Relaxed structures: Cmcm Ta3N5(001) on R-3 CaSnF6(01-12)

3 cells of Ta3N5(001) on 2 of CaSnF6(01-12), with [3-10] along [20-2-1]; the film is strained by +1.3% and +1.1% in the plane and −0.8% along its normal. The learned potential PET-MAD placed the film on the substrate, for up to three pairs of terminations. DFT then relaxed up to 6 Å on each side of the interface, with the rest of the substrate held and the rest of the film rigid, and the same atoms of each slab alone.

The interface (10 Ca, 60 F, 75 N, 10 Sn and 45 Ta atoms), relaxed in r2SCAN+rVV10:
200
Lattice="5.1763 5.8886 0 -5.1763 5.8886 0 0 0 60.48" pbc="T T F"
F -1.663 5.85 7.655
F 3.514 5.85 7.655
F 1.763 3.859 8.773
F -4.145 6.584 8.836
F 1.031 6.584 8.836
F 1.763 9.747 8.773
Sn -2.528 5.557 9.343
Sn 2.648 5.557 9.343
Ca 0.065 2.577 9.46
Ca 0.065 8.466 9.46
F -0.992 4.454 9.965
F -1.737 7.269 9.999
F 3.439 7.269 9.999
F -0.992 10.342 9.965
F -3.291 5.275 11.154
F 1.885 5.275 11.154
F 0.814 2.3 11.511
F 0.814 8.189 11.511
F -1.585 3.021 12.701
F -0.799 6.192 12.693
F 4.377 6.192 12.693
F -1.585 8.909 12.701
Sn 0 2.008 13.286
Ca -2.588 4.952 13.286
Ca 2.588 4.952 13.286
Sn 0 7.896 13.286
F 0.801 3.715 13.882
F -3.581 6.887 13.876
F 1.595 6.887 13.876
F 0.801 9.603 13.882
F -0.794 1.703 15.071
F -0.794 7.591 15.071
F -1.794 4.588 15.364
F 3.382 4.588 15.364
F 1.787 2.576 16.553
F -4.183 5.292 16.559
F 0.993 5.292 16.559
F 1.787 8.464 16.553
Ca 0 1.338 17.149
Sn -2.588 4.283 17.149
Sn 2.588 4.283 17.149
Ca 0 7.227 17.149
F -0.993 3.273 17.738
F -1.787 5.99 17.744
F 3.389 5.99 17.744
F -0.993 9.162 17.738
F -3.382 3.978 18.934
F 1.794 3.978 18.934
F 0.794 0.974 19.226
F 0.794 6.863 19.226
F -0.801 4.851 20.416
F -1.595 7.567 20.422
F 3.581 7.567 20.422
F -0.801 10.739 20.416
Sn 0 0.669 21.011
Ca -2.588 3.614 21.011
Ca 2.588 3.614 21.011
Sn 0 6.558 21.011
F -3.529 5.587 21.481
F 0.751 8.303 21.539
F 0.872 2.35 21.579
F 1.587 5.551 21.608
F -0.774 6.249 22.797
F -1.408 3.176 22.864
F 4.563 6.301 22.852
F 3.122 3.837 23.668
F -3.544 4.453 23.931
F 1.721 7.47 23.91
Sn -2.328 3.046 24.587
F 1.257 2.591 24.808
Ca 0.223 6.055 24.803
Ca -4.708 6.251 24.876
F -1.131 4.412 25.322
F -0.774 7.881 25.259
F -1.241 1.669 25.413
Sn -2.208 9.211 25.61
F -0.734 10.577 25.859
F 1.871 5.178 25.985
F -2.928 6.582 26.147
F 1.746 8.972 26.228
N 2.544 3.093 27.603
N -2.529 5.008 28.242
Ta 2.09 5.11 28.195
Ta -3.063 6.963 28.163
N 2.66 7.017 28.168
Ta 2.082 8.968 28.297
N 0.344 1.09 28.624
N 0.28 8.954 28.636
N 0.333 5.136 28.674
Ta -1.242 5.059 29.843
Ta 3.968 6.987 29.817
N 3.219 4.963 29.862
N -1.955 7.095 29.862
Ta -1.102 8.969 29.949
N -1.897 3.06 29.959
N 0.264 1.104 31.305
N 0.266 5.009 31.316
N 0.289 8.965 31.314
N -2.441 5.056 31.71
N 2.732 6.988 31.714
N -2.43 8.967 31.777
Ta 2.124 5.033 31.908
Ta -3.05 7.019 31.904
Ta 2.2 8.96 31.926
Ta -0.631 1.105 33.114
Ta -0.631 5.03 33.114
Ta -0.631 8.956 33.114
N -1.231 3.073 33.253
N 3.945 5.036 33.253
N -1.231 6.999 33.253
N 1.228 5.06 33.718
N -3.949 7.023 33.718
N 1.228 8.986 33.718
Ta -2.376 3.059 35.052
N -1.731 5.037 35.052
Ta 2.8 5.021 35.052
Ta -2.376 6.984 35.052
N 3.445 7 35.052
N -1.731 8.963 35.052
N 1.228 5.063 36.384
N -3.948 7.026 36.384
N 1.228 8.989 36.384
N -1.228 3.074 36.845
N 3.949 5.037 36.845
N -1.228 7 36.845
Ta -0.629 1.111 36.979
Ta -0.629 5.037 36.979
Ta -0.629 8.963 36.979
Ta 2.119 5.037 38.217
Ta -3.057 7 38.217
Ta 2.119 8.963 38.217
N -2.458 5.043 38.347
N 2.719 7.006 38.347
N -2.458 8.968 38.347
N 0.258 1.094 38.813
N 0.258 5.02 38.813
N 0.258 8.946 38.813
N -1.959 3.082 40.145
N 3.217 5.045 40.145
Ta -1.311 5.061 40.142
N -1.959 7.008 40.145
Ta 3.866 7.024 40.142
Ta -1.311 8.987 40.142
N 0.259 1.091 41.477
N 0.259 5.016 41.477
N 0.259 8.942 41.477
N -2.454 5.043 41.946
N 2.722 7.006 41.946
N -2.454 8.969 41.946
Ta 2.119 5.044 42.079
Ta -3.057 7.006 42.079
Ta 2.12 8.969 42.079
Ta -0.631 1.105 43.306
Ta -0.631 5.03 43.306
Ta -0.631 8.956 43.306
N -1.231 3.073 43.445
N 3.945 5.036 43.445
N -1.231 6.999 43.445
N 1.228 5.06 43.91
N -3.949 7.023 43.91
N 1.228 8.986 43.91
Ta -2.376 3.059 45.244
N -1.731 5.037 45.244
Ta 2.8 5.021 45.244
Ta -2.376 6.984 45.244
N 3.445 7 45.244
N -1.731 8.963 45.244
N 1.228 5.063 46.576
N -3.948 7.026 46.576
N 1.228 8.989 46.576
N -1.228 3.074 47.038
N 3.949 5.037 47.038
N -1.228 7 47.038
Ta -0.629 1.111 47.171
Ta -0.629 5.037 47.171
Ta -0.629 8.963 47.171
Ta 2.131 5.039 48.385
Ta -3.046 7.002 48.385
Ta 2.131 8.965 48.385
N -2.431 5.043 48.576
N 2.746 7.006 48.576
N -2.431 8.969 48.576
N 0.277 1.106 48.974
N 0.277 5.032 48.974
N 0.277 8.957 48.974
N -1.882 3.081 50.359
N 3.294 5.044 50.359
N -1.882 7.007 50.359
Ta -1.168 5.04 50.475
Ta 4.008 7.003 50.475
Ta -1.168 8.966 50.475
N 0.439 1.12 51.561
N 0.439 5.046 51.561
N 0.439 8.971 51.561
Ta 2.211 5.043 52.001
Ta -2.965 7.006 52.001
Ta 2.211 8.969 52.001
N -2.419 5.041 52.256
N 2.758 7.004 52.256
N -2.419 8.966 52.256

The strained slab of Cmcm Ta3N5(001) alone (75 N and 45 Ta atoms), relaxed in r2SCAN+rVV10:
120
Lattice="5.1763 5.8886 0 -5.1763 5.8886 0 0 0 38.4" pbc="T T F"
N 3.062 3.491 7.118
N -2.114 5.453 7.118
N 3.062 7.416 7.118
Ta -2.654 3.491 7.334
Ta 2.522 5.454 7.334
Ta -2.654 7.417 7.334
N 0.735 1.53 7.747
N 0.735 5.456 7.747
N 0.735 9.382 7.747
Ta -0.833 1.527 8.89
Ta -0.833 5.453 8.889
Ta -0.833 9.379 8.89
N -1.582 3.49 8.978
N 3.594 5.453 8.978
N -1.582 7.416 8.978
N 0.587 1.518 10.372
N 0.587 5.444 10.372
N 0.587 9.369 10.372
N 3.053 3.491 10.773
N -2.124 5.454 10.773
N 3.052 7.416 10.773
Ta -2.718 3.493 10.979
Ta 2.459 5.456 10.979
Ta -2.718 7.419 10.979
Ta -0.323 1.518 12.169
Ta -0.323 5.444 12.169
Ta -0.323 9.37 12.169
N -0.923 3.487 12.308
N 4.253 5.45 12.308
N -0.923 7.413 12.308
N 1.535 5.474 12.773
N -3.641 7.436 12.773
N 1.535 9.399 12.773
Ta -2.069 3.472 14.107
Ta 3.108 5.435 14.107
N -1.424 5.451 14.107
Ta -2.069 7.398 14.107
N 3.753 7.414 14.107
N -1.424 9.376 14.107
N 1.536 5.477 15.439
N -3.64 7.439 15.439
N 1.536 9.402 15.439
N -0.92 3.488 15.9
N 4.256 5.451 15.9
N -0.92 7.413 15.9
Ta -0.322 1.524 16.034
Ta -0.322 5.45 16.034
Ta -0.322 9.376 16.034
Ta -2.749 3.488 17.272
Ta 2.427 5.45 17.272
Ta -2.749 7.413 17.272
N 3.026 3.493 17.402
N -2.15 5.456 17.402
N 3.026 7.419 17.402
N 0.566 1.508 17.868
N 0.566 5.433 17.868
N 0.566 9.359 17.868
Ta -1.003 1.549 19.197
N -1.651 3.495 19.2
Ta -1.003 5.474 19.197
N 3.525 5.458 19.2
N -1.652 7.421 19.2
Ta -1.003 9.4 19.197
N 0.567 1.504 20.532
N 0.567 5.43 20.532
N 0.567 9.355 20.532
N 3.03 3.494 21.001
N -2.146 5.457 21.001
N 3.03 7.42 21.001
Ta -2.749 3.494 21.134
Ta 2.427 5.457 21.134
Ta -2.749 7.42 21.134
Ta -0.323 1.518 22.361
Ta -0.323 5.444 22.361
Ta -0.323 9.37 22.361
N -0.923 3.487 22.5
N 4.253 5.45 22.5
N -0.923 7.413 22.5
N 1.535 5.474 22.965
N -3.641 7.436 22.965
N 1.535 9.399 22.965
Ta -2.069 3.472 24.299
Ta 3.108 5.435 24.299
N -1.424 5.451 24.299
Ta -2.069 7.398 24.299
N 3.753 7.414 24.299
N -1.424 9.376 24.299
N 1.536 5.477 25.631
N -3.64 7.439 25.631
N 1.536 9.402 25.631
N -0.92 3.488 26.093
N 4.256 5.451 26.093
N -0.92 7.413 26.093
Ta -0.322 1.524 26.226
Ta -0.322 5.45 26.226
Ta -0.322 9.376 26.226
Ta -2.738 3.49 27.44
Ta 2.438 5.453 27.44
Ta -2.738 7.415 27.44
N 3.053 3.493 27.631
N -2.123 5.456 27.631
N 3.053 7.419 27.631
N 0.585 1.519 28.029
N 0.585 5.445 28.029
N 0.585 9.371 28.029
N -1.574 3.494 29.414
N 3.602 5.457 29.414
N -1.574 7.42 29.414
Ta -0.86 1.528 29.53
Ta -0.86 5.454 29.53
Ta -0.86 9.38 29.53
N 0.747 1.533 30.616
N 0.747 5.459 30.616
N 0.747 9.385 30.616
Ta -2.657 3.493 31.056
Ta 2.519 5.456 31.056
Ta -2.657 7.419 31.056
N 3.065 3.491 31.311
N -2.111 5.454 31.311
N 3.065 7.417 31.311
